Crystal record: Na2GeBr4 (Cmmm)

Na2GeBr4 was derived from Na2SnBr4 (Cmmm; itself a constructed crystal) by replacing Sn by Ge.

How was it computed?
r2SCAN: meta-GGA DFT (our DFT code), gave the structure
HSE06: hybrid DFT (VASP), at the r2SCAN geometry
PBEsol: plane-wave DFT (our DFT code), relaxed for itself

Computing times, on virtual CPUs of a shared AMD EPYC server
Method | k-points | One run
r2SCAN (our DFT code) | 4×4×6 | 46 s on 1 CPU
PBEsol (our DFT code) | 4×4×6 | 19 s on 1 CPU
MS2 (GPAW) | 4×4×6 | not given
MS1 (VASP) | 4×4×6 | not given
HSE06 (VASP) | 2×2×4 | not given
HISS+SOC (our DFT code) | 2×2×4 | 2.7 min on 2 CPUs
One run is the wall time to compute the 7-atom cell from scratch, at fixed geometry with those k-points, plus any analysis of its bands, orbitals and charges, which differs between methods.

The formation energy's elemental references include the Br2 molecule.

Where are the atoms?
The crystal is orthorhombic (Cmmm). Its primitive cell in JSON:
{"lattice_angstrom": [[4.2222, -5.9393, 0.0], [4.2222, 5.9393, 0.0], [0.0, 0.0, 4.1139]], "species": ["Na", "Na", "Br", "Br", "Br", "Br", "Ge"], "fractional": [[0.0, 0.5, 0.0], [0.5, 0.0, 0.0], [0.2678, 0.2678, 0.0], [0.7322, 0.7322, 0.0], [0.738, 0.262, 0.5], [0.262, 0.738, 0.5], [0.5, 0.5, 0.5]]}

What does the calculation predict?
Property | Method and value
Band gap (eV) | r2SCAN gives 3.07, HSE06 gives 3.61, PBEsol gives 2.69
Formation energy (eV/atom) | r2SCAN gives −1.377, PBEsol gives −1.265
Volume per atom (Å³) | r2SCAN gives 29.48, PBEsol gives 29.16
Bulk modulus (GPa) | PBEsol gives 15
Harmonic-mean electron mass (m_e) | r2SCAN gives 0.577, PBEsol gives 0.538

In r2SCAN the gap is indirect; the valence edge is mainly Br p and Ge s; the conduction edge is mainly Ge p. LDA in the program GPAW disagrees on the volume per atom, giving 26.92 Å³.

What is known of its stability?
At 0 K, r2SCAN finds it unstable, with imaginary vibration at the zone centre (down to 59i cm⁻¹).